Relaxed crystal structures

CaSnO3 (I4/mcm), relaxed in r2SCAN:
{"group": "I4/mcm", "cell": {"a": 5.558, "c": 8.111}, "sites": [["Ca", "4b", 0, 0.5, 0.25], ["Sn", "4c", 0, 0, 0], ["O", "4a", 0, 0, 0.25], ["O", "8h", 0.1776, 0.6776, 0]]}
